Relaxed crystal structures

Ag2Sn2Te3 (R-3m), relaxed in r2SCAN+rVV10:
{"group": "R-3m", "cell": {"a": 4.515, "c": 33.907}, "sites": [["Ag", "6c", 0, 0, 0.1437], ["Sn", "6c", 0, 0, 0.3862], ["Te", "3a", 0, 0, 0], ["Te", "6c", 0, 0, 0.2274]]}

CaCu2Sn2Te4 (I-4m2), relaxed in r2SCAN+rVV10:
{"group": "I-4m2", "cell": {"a": 8.959, "c": 12.689}, "sites": [["Cu", "8i", 0.143, 0, 0.0724], ["Ca", "4f", 0, 0.5, 0.0018], ["Sn", "8h", 0.2482, 0.7482, 0.25], ["Te", "8g", 0.2512, 0.2512, 0], ["Te", "4e", 0, 0, 0.2521], ["Te", "2c", 0, 0.5, 0.25], ["Te", "2d", 0, 0.5, 0.75]]}

SrCu2Sn2Te4 (Cm), relaxed in r2SCAN+rVV10:
{"group": "Im", "cell": {"a": 9.2, "b": 9.128, "c": 12.969, "beta": 89.47}, "sites": [["Cu", "2a", 0.142, 0, 0.0715], ["Cu", "2a", 0.8669, 0, 0.074], ["Cu", "4b", 0.0044, 0.1403, 0.9284], ["Sr", "2a", 0.5062, 0, 0.5092], ["Sr", "2a", 0.5054, 0, 1.0059], ["Sn", "4b", 0.2763, 0.2527, 0.2663], ["Sn", "4b", 0.7792, 0.2529, 0.2643], ["Te", "4b", 0.2501, 0.2452, 0.0016], ["Te", "4b", 0.7608, 0.2463, 0.0042], ["Te", "2a", 0.0061, 0, 0.2497], ["Te", "2a", 0.0102, 0, 0.7527], ["Te", "2a", 0.502, 0, 0.2578], ["Te", "2a", 0.5058, 0, 0.7578]]}

CaCu2SnGeTe4 (P1), relaxed in r2SCAN+rVV10:
{"group": "P1", "cell": {"a": 8.996, "b": 8.992, "c": 8.936, "alpha": 58.82, "beta": 58.96, "gamma": 58.88}, "sites": [["Cu", "1a", 0.072, 0.072, 0.072], ["Cu", "1a", 0.7843, 0.0688, 0.0752], ["Cu", "1a", 0.0683, 0.7817, 0.0821], ["Cu", "1a", 0.0709, 0.0777, 0.7814], ["Ca", "1a", 0.9861, 0.9951, 0.5104], ["Ca", "1a", 0.4915, 0.4976, 1.0046], ["Sn", "1a", 0.9798, 0.4963, 0.9926], ["Sn", "1a", 0.4858, 0.9906, 0.4949], ["Ge", "1a", 0.4643, 0.9779, 0.9871], ["Ge", "1a", 0.9642, 0.4825, 0.4921], ["Te", "1a", 0.7401, 0.2489, 0.2561], ["Te", "1a", 0.2415, 0.7469, 0.7549], ["Te", "1a", 0.2495, 0.7453, 0.2568], ["Te", "1a", 0.7423, 0.2532, 0.7489], ["Te", "1a", 0.2522, 0.2515, 0.7458], ["Te", "1a", 0.7446, 0.7428, 0.2541], ["Te", "1a", 0.2233, 0.2597, 0.263], ["Te", "1a", 0.7257, 0.7572, 0.7587]]}

CaPbCu2SnTe4 (F222), relaxed in r2SCAN+rVV10:
{"group": "F222", "cell": {"a": 12.797, "b": 12.812, "c": 12.821}, "sites": [["Cu", "16k", 0.072, 0.0702, 0.0712], ["Ca", "8h", 0.25, 0.25, -0.0019], ["Sn", "8i", 0.25, -0.0022, 0.25], ["Pb", "8j", -0.002, 0.25, 0.25], ["Te", "8e", 0.2504, 0, 0], ["Te", "8f", 0, 0.2476, 0], ["Te", "8g", 0, 0, 0.2488], ["Te", "4c", 0.25, 0.25, 0.25], ["Te", "4d", 0.25, 0.25, 0.75]]}

PbCu2MgSnTe4 (Cm), relaxed in r2SCAN+rVV10:
{"group": "Im", "cell": {"a": 8.932, "b": 8.862, "c": 12.581, "beta": 87.41}, "sites": [["Cu", "2a", 0.145, 0, 0.072], ["Cu", "2a", 0.8559, 0, 0.0793], ["Cu", "4b", 0.0062, 0.1443, 0.9287], ["Sn", "2a", 0.5175, 0, 0.5029], ["Sn", "2a", 0.5151, 0, 0.9995], ["Pb", "4b", 0.2622, 0.2522, 0.249], ["Mg", "4b", 0.7665, 0.252, 0.2509], ["Te", "4b", 0.2615, 0.2499, 0.9911], ["Te", "4b", 0.7565, 0.2558, 0.0098], ["Te", "2a", 0.9947, 0, 0.2559], ["Te", "2a", 0.0306, 0, 0.7475], ["Te", "2a", 0.5357, 0, 0.2505], ["Te", "2a", 0.4933, 0, 0.7503]]}

SrCu2SnGeTe4 (Cm), relaxed in r2SCAN+rVV10:
{"group": "Im", "cell": {"a": 9.046, "b": 8.946, "c": 12.739, "beta": 86.95}, "sites": [["Cu", "2a", 0.143, 0, 0.071], ["Cu", "2a", 0.8535, 0, 0.0773], ["Cu", "4b", 0.0065, 0.1447, 0.9337], ["Sn", "2a", 0.5274, 0, 0.5064], ["Sn", "2a", 0.529, 0, 0.0085], ["Sr", "4b", 0.2638, 0.2503, 0.252], ["Ge", "4b", 0.7709, 0.2581, 0.2559], ["Te", "4b", 0.2622, 0.2454, 0.9921], ["Te", "4b", 0.7619, 0.258, 0.0129], ["Te", "2a", 0.9955, 0, 0.2512], ["Te", "2a", 0.0344, 0, 0.756], ["Te", "2a", 0.5336, 0, 0.2525], ["Te", "2a", 0.496, 0, 0.7504]]}

CaPbCu2SnTe4 (P1), relaxed in r2SCAN+rVV10:
{"group": "P1", "cell": {"a": 9.074, "b": 9.064, "c": 9.069, "alpha": 60.05, "beta": 59.99, "gamma": 60.01}, "sites": [["Cu", "1a", 0.071, 0.071, 0.071], ["Cu", "1a", 0.789, 0.0691, 0.0722], ["Cu", "1a", 0.072, 0.7851, 0.0698], ["Cu", "1a", 0.0756, 0.0675, 0.7859], ["Ca", "1a", 0.9982, 0.9955, 0.5032], ["Ca", "1a", 0.5021, 0.499, 0.9998], ["Sn", "1a", 0.9823, 0.5047, 1.0039], ["Sn", "1a", 0.4855, 1.0004, 0.5093], ["Pb", "1a", 0.4991, 0.9999, 0.9986], ["Pb", "1a", 0.9948, 0.504, 0.5026], ["Te", "1a", 0.7512, 0.2477, 0.2505], ["Te", "1a", 0.2502, 0.7474, 0.7508], ["Te", "1a", 0.2483, 0.7507, 0.248], ["Te", "1a", 0.7539, 0.2455, 0.7531], ["Te", "1a", 0.2481, 0.2489, 0.7519], ["Te", "1a", 0.7517, 0.7505, 0.2489], ["Te", "1a", 0.2508, 0.2462, 0.2544], ["Te", "1a", 0.7497, 0.7473, 0.7537]]}

CaCu2SnGeTe4 (R3m), relaxed in r2SCAN+rVV10:
{"group": "R3m", "cell": {"a": 4.336, "c": 43.406}, "sites": [["Te", "3a", 0, 0, 0], ["Ge", "3a", 0, 0, 0.7057], ["Te", "3a", 0, 0, 0.4099], ["Sn", "3a", 0, 0, 0.1204], ["Te", "3a", 0, 0, 0.8313], ["Ca", "3a", 0, 0, 0.5423], ["Te", "3a", 0, 0, 0.2519], ["Cu", "3a", 0, 0, 0.9397], ["Cu", "3a", 0, 0, 0.3116]]}

CaCu2SnGeTe4 (Cm), relaxed in r2SCAN+rVV10:
{"group": "Cm", "cell": {"a": 7.596, "b": 4.344, "c": 14.66, "beta": 101.96}, "sites": [["Te", "2a", 0, 0, 0], ["Ge", "2a", 0.6766, 0, 0.1213], ["Te", "2a", 0.4216, 0, 0.235], ["Sn", "2a", 0.1296, 0, 0.3661], ["Te", "2a", 0.8711, 0, 0.5], ["Ca", "2a", 0.5927, 0, 0.6323], ["Te", "2a", 0.3141, 0, 0.7628], ["Cu", "2a", 0.0044, 0, 0.8174], ["Cu", "2a", 0.2964, 0, 0.9401]]}
